Relaxed point defects in CaTi2O5 (Pmmn)

Each is one defect in a periodic cell, named by the atoms that it adds and removes. Nearby atoms may have rearranged, and its site needn't be the most stable one. Unless it was free, the lattice is the bulk crystal's, which may come from another functional.

Pd in place of one Ti atom (Ca12O60PdTi23, charge -2), loosely relaxed in r2SCAN:
96
Lattice="0 0 9.8044 10.8216 0 0 0 11.5994 0" pbc="T T T"
O 4.551 7.264 0.153
O 8.198 7.256 0.228
O 0.906 10.146 0.229
O 4.526 10.142 0.275
O 8.085 10.15 0.275
Ca 4.51 2.835 0.711
Ca 0.911 2.767 0.797
Ca 8.026 2.783 0.792
Pd 0.913 5.934 0.921
Ti 4.443 6.87 1.83
Ti 8.112 6.883 1.928
Ti 0.874 10.396 1.965
Ti 4.486 10.418 1.978
Ti 8.096 10.434 1.978
O 8.063 4.833 2.199
O 2.786 2.838 2.289
O 6.258 2.832 2.333
O 9.791 2.843 2.299
O 4.522 4.869 2.257
O 2.626 6.538 2.293
O 4.505 0.824 2.359
O 8.054 0.848 2.368
O 0.885 0.914 2.408
O 0.858 4.587 2.462
O 6.284 6.641 2.584
O 4.449 8.621 2.602
O 8.083 8.668 2.636
O 0.85 8.763 2.62
O 2.7 10.723 2.632
O 9.874 10.756 2.606
O 6.282 10.668 2.684
O 9.741 6.58 2.806
Ti 2.703 4.657 2.952
Ti 6.305 4.652 2.956
Ti 9.87 4.702 3.038
Ti 2.697 1.107 3.051
Ti 6.279 1.083 3.073
Ti 9.889 1.136 3.055
Ca 9.986 8.518 4.148
Ca 2.576 8.562 4.099
Ca 6.284 8.64 4.192
O 2.711 1.487 4.736
O 6.348 4.343 4.659
O 9.845 4.332 4.733
O 2.771 4.385 4.66
O 6.302 1.463 4.759
O 9.905 1.491 4.751
O 4.53 7.255 5.132
O 4.527 10.143 5.084
O 8.12 10.129 5.126
O 0.893 10.193 5.062
O 8.011 7.258 5.197
O 0.957 7.317 5.29
Ca 0.908 2.994 5.574
Ca 4.54 2.967 5.58
Ca 8.125 2.954 5.624
Ti 0.903 10.562 6.735
Ti 4.552 6.969 6.83
Ti 4.523 10.494 6.763
Ti 8.142 10.489 6.801
Ti 8.102 6.968 6.883
Ti 0.959 7.03 7.007
O 2.742 2.948 7.146
O 4.533 0.923 7.173
O 8.131 0.939 7.19
O 0.904 0.978 7.189
O 6.333 2.945 7.21
O 4.57 4.937 7.202
O 0.957 4.957 7.195
O 9.94 3.003 7.255
O 8.146 4.951 7.372
O 9.918 6.682 7.425
O 2.722 10.805 7.418
O 2.804 6.683 7.479
O 4.54 8.756 7.505
O 0.92 8.863 7.48
O 6.332 10.765 7.465
O 9.932 10.82 7.466
O 6.326 6.704 7.598
O 8.151 8.745 7.554
Ti 2.721 1.179 7.838
Ti 6.322 1.158 7.858
Ti 9.922 1.206 7.877
Ti 2.773 4.691 7.881
Ti 10.034 4.777 7.933
Ti 6.343 4.687 7.97
Ca 6.333 8.731 9.149
Ca 9.991 8.738 9.193
Ca 2.684 8.768 9.153
O 0.952 7.234 9.306
O 2.709 1.462 9.538
O 6.301 1.441 9.56
O 9.888 1.547 9.573
O 2.804 4.296 9.559
O 6.313 4.292 9.646
O 10.391 4.662 9.669

Pd in place of one Ti atom (Ca12O60PdTi23, charge +2), loosely relaxed in r2SCAN:
96
Lattice="0 0 9.8044 10.8216 0 0 0 11.5994 0" pbc="T T T"
O 4.488 10.111 0.105
O 8.147 10.111 0.106
O 4.51 7.242 0.245
O 8.125 7.242 0.247
O 0.904 9.158 0.543
Ca 0.906 2.996 0.589
Ca 4.509 2.997 0.656
Ca 8.125 2.998 0.655
O 0.907 7.627 0.738
Ti 4.529 10.531 1.775
Ti 8.108 10.531 1.776
Ti 4.542 7.004 1.953
Ti 8.092 7.004 1.955
Ti 0.907 10.424 2.027
O 0.907 0.833 2.226
O 4.497 0.949 2.204
O 8.139 0.947 2.205
O 6.318 2.98 2.246
O 2.626 3 2.254
O 10.006 3.001 2.255
O 4.512 4.977 2.323
O 8.121 4.979 2.322
O 6.318 10.811 2.443
O 0.904 5.092 2.454
O 2.715 10.76 2.495
O 9.922 10.759 2.497
O 6.316 6.729 2.628
O 4.56 8.813 2.572
O 8.074 8.813 2.573
Pd 0.906 7.058 2.692
O 2.835 6.786 2.812
O 9.799 6.79 2.817
Ti 2.708 1.2 2.879
Ti 6.318 1.196 2.882
Ti 9.928 1.2 2.879
Ti 6.317 4.706 3.02
O 0.909 8.95 3.043
Ti 2.755 4.712 3.061
Ti 9.875 4.713 3.061
Ca 6.317 8.831 4.203
Ca 2.897 8.886 4.281
Ca 9.739 8.883 4.28
O 2.71 1.448 4.577
O 9.926 1.447 4.577
O 6.317 1.451 4.582
O 2.773 4.302 4.727
O 6.316 4.32 4.694
O 9.86 4.302 4.727
O 0.908 7.037 4.809
O 4.583 7.309 5.038
O 8.049 7.308 5.037
O 0.91 10.151 5.221
O 4.555 10.207 5.206
O 8.081 10.206 5.204
Ca 0.907 2.789 5.533
Ca 4.529 2.794 5.568
Ca 8.104 2.793 5.567
Ti 0.907 6.82 6.594
Ti 4.545 6.867 6.696
Ti 8.087 6.867 6.696
Ti 0.909 10.383 6.907
Ti 4.53 10.438 6.914
Ti 8.108 10.438 6.912
O 0.907 4.897 7.067
O 4.518 4.863 7.122
O 8.116 4.862 7.12
O 2.68 2.812 7.161
O 6.317 2.818 7.171
O 9.954 2.812 7.159
O 0.907 0.782 7.255
O 4.504 0.823 7.283
O 8.132 0.823 7.28
O 2.696 6.625 7.317
O 9.938 6.624 7.312
O 6.316 6.609 7.428
O 0.906 8.524 7.471
O 4.542 8.607 7.471
O 8.091 8.607 7.469
O 2.702 10.625 7.62
O 9.934 10.625 7.618
O 6.319 10.678 7.593
Ti 2.719 4.605 7.76
Ti 6.317 4.608 7.816
Ti 9.916 4.604 7.757
Ti 2.7 1.08 7.939
Ti 9.936 1.079 7.938
Ti 6.319 1.099 7.962
Ca 2.835 8.505 9.007
Ca 9.797 8.505 9.005
Ca 6.318 8.598 9.09
O 6.317 4.339 9.513
O 2.687 4.372 9.465
O 9.946 4.371 9.462
O 2.667 1.452 9.621
O 6.318 1.478 9.636
O 9.968 1.452 9.62

Pd in place of one Ti atom (Ca12O60PdTi23, charge +4), loosely relaxed in r2SCAN:
96
Lattice="0 0 9.8044 10.8216 0 0 0 11.5994 0" pbc="T T T"
O 8.033 7.314 0.024
O 4.544 7.321 0.097
O 0.948 10.007 0.435
O 4.481 10.195 0.374
O 8.051 10.224 0.438
Ca 0.899 2.626 0.749
Ca 4.598 2.619 0.766
Ca 8.066 2.675 0.761
Pd 0.569 5.84 0.772
O 1.757 7.243 1.522
Ti 8.137 6.851 1.682
Ti 4.558 6.885 1.761
O 10.018 6.489 2.082
Ti 8.102 10.337 2.149
Ti 4.512 10.363 2.085
Ti 0.928 10.592 2.059
O 8.099 4.841 2.225
O 4.47 4.89 2.213
O 2.771 2.776 2.331
O 9.857 2.758 2.349
O 0.904 4.628 2.273
O 0.915 0.85 2.352
O 6.311 2.743 2.37
O 6.328 6.599 2.439
O 4.507 0.748 2.498
O 8.126 0.728 2.549
O 2.651 6.665 2.518
O 4.504 8.556 2.645
O 8.196 8.488 2.656
O 10.001 10.54 2.739
O 2.658 10.559 2.766
O 6.307 10.586 2.766
Ti 2.727 4.578 2.934
Ti 6.294 4.603 2.892
Ti 9.861 4.577 2.924
Ti 6.312 1.027 3.201
Ti 2.748 1.077 3.161
Ti 9.896 1.061 3.16
Ca 6.341 8.481 4.249
Ca 2.816 8.575 4.314
Ca 9.851 8.602 4.353
O 2.74 4.373 4.636
O 6.3 4.389 4.596
O 9.867 4.397 4.628
O 2.699 1.508 4.815
O 9.949 1.485 4.816
O 6.302 1.477 4.859
O 0.925 10.148 4.939
O 4.505 10.137 5.038
O 8.099 10.108 5.017
O 0.897 7.371 5.138
O 4.549 7.225 5.241
O 8.285 7.261 5.511
Ca 0.902 3.045 5.573
Ca 8.085 3.041 5.577
Ca 4.53 3.075 5.646
Ti 0.929 10.619 6.614
Ti 4.504 10.587 6.7
Ti 8.088 10.604 6.674
Ti 0.947 7.129 6.841
Ti 4.536 7.043 6.951
O 0.905 1.011 7.133
O 4.499 1.034 7.143
O 8.121 0.994 7.109
O 0.838 5.091 7.101
O 9.917 3.025 7.208
O 6.36 3.085 7.233
Ti 8.1 7.111 7.214
O 2.654 3.101 7.259
O 9.93 10.853 7.339
O 0.895 8.916 7.437
O 2.699 10.862 7.389
O 6.302 10.854 7.376
O 4.47 5.053 7.484
O 8.226 5.105 7.532
O 2.678 6.812 7.502
O 4.499 8.856 7.511
O 6.314 6.784 7.613
O 8.126 8.947 7.616
Ti 6.315 1.239 7.791
Ti 9.918 1.191 7.797
Ti 2.709 1.257 7.816
Ti 2.594 4.839 7.92
Ti 9.989 4.655 7.971
O 10.094 6.818 8.002
Ti 6.313 4.751 8.088
O 0.168 7.174 9.13
Ca 2.761 8.918 9.126
Ca 6.27 8.965 9.165
Ca 9.848 9.259 9.155
O 6.333 1.423 9.504
O 9.904 1.438 9.509
O 2.727 1.529 9.526
O 2.105 4.793 9.648
O 6.296 4.285 9.742
O 10.174 4.402 9.756

Pd in place of one Ti atom (Ca12O60PdTi23, charge -4), relaxed in r2SCAN:
96
Lattice="0 0 9.8044 10.8216 0 0 0 11.5994 0" pbc="T T T"
O 7.951 7.297 0.134
O 4.456 7.259 0.241
O 0.926 10.08 0.28
O 4.532 10.137 0.281
O 8.1 10.174 0.251
Ca 4.541 2.874 0.714
Ca 8.133 2.871 0.701
Ca 0.923 2.877 0.795
Pd 10.784 6.778 1.213
Ti 8.226 6.899 1.82
Ti 4.522 6.873 1.939
Ti 0.929 10.382 2.01
Ti 4.525 10.427 1.984
Ti 8.143 10.427 1.959
O 4.58 4.852 2.201
O 8.128 4.873 2.158
O 4.565 0.843 2.332
O 8.113 0.834 2.33
O 2.857 2.845 2.285
O 6.352 2.848 2.276
O 9.823 2.837 2.274
O 0.927 0.923 2.384
O 0.942 4.557 2.484
O 6.355 6.65 2.609
O 4.538 8.666 2.65
O 8.137 8.666 2.607
O 9.922 10.739 2.609
O 2.755 10.757 2.616
O 2.858 6.593 2.746
O 0.957 8.768 2.709
O 6.338 10.686 2.664
Ti 6.364 4.672 2.91
Ti 2.741 1.141 3.017
Ti 6.339 1.107 3.013
Ti 9.931 1.134 3.011
Ti 2.717 4.716 2.995
Ti 9.969 4.711 2.998
O 9.785 6.604 3.002
Ca 2.627 8.459 4.197
Ca 10.029 8.544 4.211
Ca 6.343 8.646 4.181
O 6.351 4.336 4.614
O 2.739 1.484 4.718
O 6.327 1.475 4.705
O 9.922 1.469 4.712
O 2.788 4.348 4.698
O 9.884 4.305 4.699
O 0.911 10.209 5.048
O 4.555 10.132 5.123
O 8.108 10.144 5.104
O 4.582 7.267 5.181
O 8.014 7.29 5.199
O 0.915 7.328 5.421
Ca 0.916 3.008 5.539
Ca 4.527 2.962 5.558
Ca 8.122 2.953 5.554
Ti 0.921 10.566 6.726
Ti 4.514 10.486 6.8
Ti 8.12 10.495 6.784
Ti 4.534 6.965 6.871
Ti 8.072 6.972 6.88
O 9.897 2.937 7.138
O 4.532 0.927 7.171
O 8.111 0.921 7.167
O 0.912 0.98 7.179
O 6.314 2.93 7.164
O 2.74 2.952 7.159
O 4.533 4.927 7.212
O 8.079 4.925 7.207
Ti 0.894 7.017 7.173
O 0.906 4.913 7.274
O 2.726 10.832 7.417
O 9.92 10.806 7.42
O 2.787 6.668 7.527
O 9.83 6.662 7.459
O 8.098 8.766 7.529
O 0.943 8.914 7.494
O 6.317 10.767 7.484
O 6.295 6.696 7.612
O 4.498 8.748 7.551
Ti 2.723 1.192 7.844
Ti 6.321 1.162 7.849
Ti 9.925 1.181 7.834
Ti 2.712 4.696 7.919
Ti 6.311 4.679 7.913
Ti 9.908 4.682 7.886
Ca 9.942 8.766 9.147
O 0.855 7.155 9.219
Ca 2.626 8.649 9.227
Ca 6.287 8.731 9.17
O 2.722 1.472 9.544
O 6.324 1.462 9.545
O 9.934 1.453 9.533
O 9.884 4.241 9.544
O 2.737 4.299 9.594
O 6.314 4.294 9.59

Pd in place of one Ti atom (Ca12O60PdTi23, charge -3, atomic moments summing to 0.9 μB), loosely relaxed in r2SCAN:
96
Lattice="0 0 9.8044 10.8216 0 0 0 11.5994 0" pbc="T T T"
O 4.465 7.262 0.226
O 8.043 7.265 0.207
O 0.924 10.157 0.246
O 4.534 10.134 0.28
O 8.103 10.15 0.259
Ca 4.522 2.864 0.717
Ca 8.133 2.869 0.709
Ca 0.918 2.87 0.789
Pd 0.159 6.976 1.26
Ti 4.502 6.863 1.92
Ti 8.161 6.895 1.909
Ti 0.905 10.372 1.973
Ti 4.51 10.412 1.985
Ti 8.13 10.427 1.964
O 4.563 4.842 2.221
O 8.127 4.866 2.201
O 4.536 0.823 2.349
O 8.106 0.826 2.343
O 2.813 2.832 2.293
O 6.339 2.833 2.281
O 9.83 2.83 2.297
O 0.911 0.887 2.377
O 0.91 4.61 2.439
O 6.341 6.639 2.606
O 4.534 8.649 2.641
O 0.864 8.661 2.567
O 8.12 8.665 2.639
O 2.719 10.7 2.619
O 9.913 10.72 2.611
O 2.838 6.586 2.721
O 6.324 10.679 2.66
Ti 6.346 4.639 2.924
O 9.793 6.593 2.936
Ti 2.718 1.12 3.024
Ti 6.323 1.092 3.024
Ti 9.925 1.117 3.028
Ti 2.695 4.705 2.988
Ti 9.961 4.673 3.026
Ca 2.6 8.445 4.14
Ca 9.993 8.544 4.221
Ca 6.319 8.659 4.205
O 6.342 4.323 4.626
O 2.718 1.469 4.722
O 6.321 1.464 4.712
O 9.923 1.453 4.727
O 2.758 4.339 4.688
O 9.894 4.285 4.716
O 0.903 10.171 4.981
O 4.562 10.142 5.101
O 8.11 10.138 5.108
O 4.574 7.267 5.163
O 8.038 7.281 5.197
O 0.902 7.304 5.395
Ca 8.12 2.935 5.583
Ca 0.92 2.988 5.573
Ca 4.52 2.96 5.57
Ti 0.921 10.575 6.659
Ti 4.523 10.493 6.777
Ti 8.122 10.499 6.786
Ti 4.544 6.965 6.854
Ti 8.087 6.968 6.883
Ti 0.91 7.031 7.14
O 4.532 0.927 7.176
O 8.118 0.923 7.182
O 0.911 0.979 7.162
O 6.32 2.933 7.179
O 2.738 2.957 7.17
O 9.903 2.952 7.183
O 4.543 4.933 7.221
O 8.097 4.935 7.232
O 0.911 4.933 7.294
O 0.929 8.929 7.438
O 2.721 10.823 7.382
O 9.931 10.806 7.403
O 2.793 6.678 7.492
O 9.852 6.682 7.501
O 4.524 8.753 7.531
O 8.108 8.762 7.538
O 6.322 10.769 7.481
O 6.312 6.701 7.613
Ti 2.722 1.187 7.841
Ti 9.931 1.184 7.848
Ti 6.321 1.161 7.863
Ti 2.723 4.703 7.927
Ti 6.32 4.68 7.929
Ti 9.924 4.704 7.919
Ca 9.966 8.808 9.099
O 0.946 7.248 9.236
Ca 2.678 8.725 9.161
Ca 6.304 8.715 9.17
O 2.718 1.464 9.54
O 9.932 1.469 9.546
O 6.322 1.46 9.558
O 2.743 4.305 9.601
O 6.321 4.301 9.608
O 9.922 4.334 9.604

Pd in place of one Ti atom (Ca12O60PdTi23, charge -1, atomic moments summing to 0.9 μB), relaxed in r2SCAN:
96
Lattice="0 0 9.8044 10.8216 0 0 0 11.5994 0" pbc="T T T"
O 0.903 7.329 0.099
O 4.555 7.259 0.208
O 8.074 7.259 0.208
O 4.524 10.148 0.222
O 8.102 10.148 0.222
O 0.902 10.204 0.207
Ca 0.902 2.902 0.685
Ca 4.516 2.885 0.684
Ca 8.111 2.885 0.684
Ti 4.548 6.927 1.9
Ti 8.078 6.927 1.9
Ti 0.903 10.473 1.903
Ti 4.517 10.472 1.91
Ti 8.11 10.472 1.909
Pd 0.902 6.853 2.217
O 0.903 0.896 2.332
O 4.517 0.886 2.301
O 8.11 0.886 2.3
O 2.724 2.89 2.271
O 6.313 2.878 2.277
O 9.903 2.89 2.271
O 0.902 4.835 2.264
O 4.537 4.885 2.257
O 8.09 4.885 2.257
O 2.833 6.666 2.648
O 4.546 8.707 2.601
O 8.08 8.707 2.601
O 0.903 8.775 2.643
O 2.722 10.738 2.587
O 6.314 10.735 2.617
O 9.906 10.738 2.586
O 6.313 6.656 2.65
O 9.793 6.667 2.651
Ti 2.712 1.133 2.988
Ti 6.314 1.124 2.997
Ti 9.915 1.133 2.988
Ti 6.314 4.644 2.98
Ti 2.732 4.669 2.962
Ti 9.896 4.669 2.963
Ca 2.711 8.694 4.194
Ca 6.313 8.706 4.219
Ca 9.916 8.694 4.194
O 2.716 1.473 4.678
O 6.314 1.461 4.688
O 9.912 1.472 4.678
O 2.722 4.334 4.651
O 6.314 4.314 4.672
O 9.906 4.333 4.651
O 4.525 7.278 5.14
O 8.101 7.278 5.14
O 0.903 10.14 5.134
O 4.502 10.132 5.134
O 8.125 10.132 5.134
O 0.903 7.274 5.159
Ca 0.903 2.912 5.58
Ca 4.512 2.903 5.588
Ca 8.115 2.902 5.588
Ti 0.903 6.939 6.848
Ti 4.515 6.941 6.827
Ti 8.113 6.941 6.826
Ti 0.903 10.468 6.822
Ti 4.501 10.461 6.825
Ti 8.128 10.46 6.825
O 0.903 0.894 7.193
O 4.511 0.883 7.199
O 8.116 0.883 7.2
O 2.709 2.907 7.17
O 6.314 2.9 7.181
O 9.919 2.907 7.17
O 0.904 4.914 7.213
O 4.515 4.917 7.199
O 8.113 4.917 7.199
O 2.717 6.667 7.487
O 6.314 6.676 7.511
O 9.911 6.667 7.486
O 0.903 8.708 7.524
O 4.506 8.702 7.526
O 8.121 8.702 7.526
O 2.705 10.741 7.485
O 6.314 10.722 7.494
O 9.923 10.741 7.485
Ti 2.705 1.137 7.875
Ti 6.313 1.129 7.877
Ti 9.922 1.137 7.875
Ti 2.712 4.67 7.891
Ti 6.314 4.667 7.886
Ti 9.917 4.67 7.891
Ca 6.314 8.715 9.116
Ca 2.647 8.618 9.201
Ca 9.981 8.618 9.202
O 2.704 1.466 9.564
O 6.313 1.457 9.566
O 9.924 1.466 9.564
O 2.733 4.311 9.572
O 6.315 4.321 9.572
O 9.895 4.311 9.571

Pd in place of one Ti atom (Ca12O60PdTi23, charge +1, atomic moments summing to 0.8 μB), loosely relaxed in r2SCAN:
96
Lattice="0 0 9.8044 10.8216 0 0 0 11.5994 0" pbc="T T T"
O 4.506 10.138 0.14
O 8.121 10.138 0.14
O 4.496 7.264 0.235
O 8.131 7.264 0.235
O 0.903 9.852 0.251
Ca 0.903 2.945 0.634
Ca 4.506 2.967 0.665
Ca 8.121 2.967 0.666
O 0.904 7.261 0.752
Ti 4.52 10.525 1.818
Ti 8.108 10.525 1.818
Ti 4.536 6.987 1.935
Ti 8.091 6.988 1.935
Ti 0.903 10.467 1.886
O 0.903 0.886 2.22
O 4.503 0.938 2.236
O 8.124 0.938 2.235
O 2.669 2.969 2.266
O 6.313 2.953 2.259
O 9.958 2.969 2.266
O 4.522 4.957 2.3
O 8.105 4.957 2.301
O 0.903 4.978 2.528
O 2.719 10.763 2.522
O 6.314 10.792 2.507
O 9.908 10.763 2.522
O 6.313 6.717 2.625
Pd 0.903 6.958 2.632
O 4.547 8.783 2.579
O 8.08 8.783 2.579
O 2.83 6.734 2.784
O 9.797 6.734 2.783
Ti 2.701 1.167 2.911
Ti 6.314 1.177 2.921
Ti 9.926 1.167 2.911
O 0.903 8.882 2.857
Ti 6.314 4.692 3.008
Ti 2.773 4.676 3.064
Ti 9.854 4.677 3.064
Ca 6.314 8.789 4.206
Ca 2.821 8.869 4.234
Ca 9.807 8.869 4.234
O 2.697 1.442 4.608
O 9.931 1.442 4.608
O 6.314 1.455 4.621
O 2.806 4.293 4.736
O 6.314 4.32 4.688
O 9.821 4.293 4.736
O 0.903 7.103 4.838
O 4.554 7.31 5.084
O 8.073 7.31 5.083
O 0.903 10.131 5.201
O 4.536 10.179 5.179
O 8.091 10.179 5.179
Ca 0.903 2.805 5.554
Ca 4.529 2.814 5.586
Ca 8.098 2.814 5.586
Ti 0.903 6.845 6.61
Ti 4.523 6.903 6.751
Ti 8.105 6.903 6.751
Ti 0.903 10.396 6.891
Ti 4.518 10.443 6.882
Ti 8.11 10.443 6.882
O 0.903 4.894 7.062
O 0.903 0.811 7.242
O 2.687 2.834 7.167
O 9.94 2.834 7.167
O 6.314 2.851 7.189
O 4.512 4.89 7.169
O 8.116 4.89 7.168
O 4.506 0.84 7.256
O 8.122 0.84 7.256
O 2.678 6.633 7.358
O 9.95 6.633 7.358
O 6.314 6.644 7.457
O 0.903 8.551 7.47
O 4.508 8.643 7.509
O 8.12 8.643 7.509
O 2.704 10.662 7.565
O 6.314 10.686 7.562
O 9.924 10.662 7.566
Ti 2.704 4.622 7.792
Ti 6.314 4.64 7.85
Ti 9.924 4.622 7.792
Ti 2.699 1.092 7.924
Ti 6.314 1.108 7.939
Ti 9.928 1.092 7.924
Ca 2.753 8.621 9.097
Ca 6.314 8.644 9.098
Ca 9.874 8.62 9.097
O 6.314 4.344 9.543
O 2.663 4.362 9.494
O 9.965 4.362 9.494
O 2.691 1.467 9.604
O 6.314 1.475 9.616
O 9.936 1.467 9.604

Pd in place of one Ti atom (Ca12O60PdTi23, charge +3, atomic moments summing to 0.9 μB), loosely relaxed in r2SCAN:
96
Lattice="0 0 9.8044 10.8216 0 0 0 11.5994 0" pbc="T T T"
O 4.479 10.102 0.102
O 8.156 10.102 0.102
O 4.527 7.235 0.242
O 8.104 7.236 0.243
O 0.904 9.159 0.526
Ca 0.907 2.993 0.582
Ca 4.505 3.003 0.643
Ca 8.129 3.001 0.64
O 0.901 7.667 0.73
Ti 4.523 10.529 1.765
Ti 8.116 10.528 1.767
Ti 4.551 7.008 1.946
Ti 8.078 7.009 1.948
Ti 0.909 10.448 2.006
O 0.908 0.841 2.22
O 4.5 0.944 2.206
O 8.14 0.94 2.206
O 6.32 2.984 2.236
O 2.631 3.001 2.253
O 10 2.999 2.251
O 4.505 4.99 2.338
O 8.127 4.988 2.333
O 6.318 10.803 2.426
O 0.902 5.098 2.461
O 2.708 10.758 2.501
O 9.931 10.757 2.502
O 6.316 6.731 2.623
O 4.545 8.809 2.576
O 8.09 8.81 2.579
Pd 0.901 7.076 2.702
O 2.807 6.793 2.783
O 9.819 6.791 2.793
Ti 2.711 1.201 2.877
Ti 6.32 1.198 2.867
Ti 9.926 1.2 2.877
Ti 6.315 4.701 3.016
O 0.909 8.96 3.049
Ti 2.75 4.696 3.064
Ti 9.88 4.692 3.063
Ca 6.317 8.838 4.212
Ca 2.884 8.928 4.313
Ca 9.752 8.931 4.313
O 2.708 1.446 4.575
O 9.925 1.448 4.576
O 6.318 1.461 4.57
O 2.766 4.285 4.73
O 6.317 4.298 4.692
O 9.865 4.279 4.73
O 0.905 7.068 4.804
O 4.561 7.306 5.012
O 8.075 7.302 5.008
O 0.907 10.172 5.219
O 4.57 10.224 5.212
O 8.065 10.225 5.21
Ca 0.908 2.77 5.565
Ca 4.524 2.776 5.588
Ca 8.108 2.777 5.588
Ti 0.907 6.818 6.594
Ti 4.54 6.862 6.679
Ti 8.093 6.861 6.676
Ti 0.909 10.388 6.908
Ti 4.536 10.44 6.923
Ti 8.104 10.44 6.922
O 0.907 4.894 7.075
O 4.516 4.858 7.114
O 8.118 4.859 7.114
O 2.685 2.805 7.178
O 6.318 2.814 7.177
O 9.95 2.806 7.178
O 0.909 0.782 7.27
O 4.508 0.824 7.297
O 8.132 0.824 7.296
O 2.694 6.62 7.311
O 9.939 6.62 7.308
O 6.317 6.604 7.394
O 8.09 8.6 7.45
O 0.906 8.52 7.461
O 4.544 8.6 7.453
O 2.703 10.62 7.618
O 9.936 10.62 7.617
O 6.32 10.677 7.613
Ti 2.72 4.601 7.767
Ti 6.316 4.608 7.809
Ti 9.916 4.601 7.765
Ti 2.704 1.073 7.958
Ti 6.321 1.099 7.979
Ti 9.937 1.072 7.957
Ca 2.831 8.494 8.995
Ca 9.801 8.494 8.993
Ca 6.317 8.592 9.069
O 6.316 4.347 9.509
O 2.691 4.38 9.473
O 9.944 4.38 9.472
O 2.671 1.442 9.641
O 9.965 1.442 9.641
O 6.32 1.481 9.655
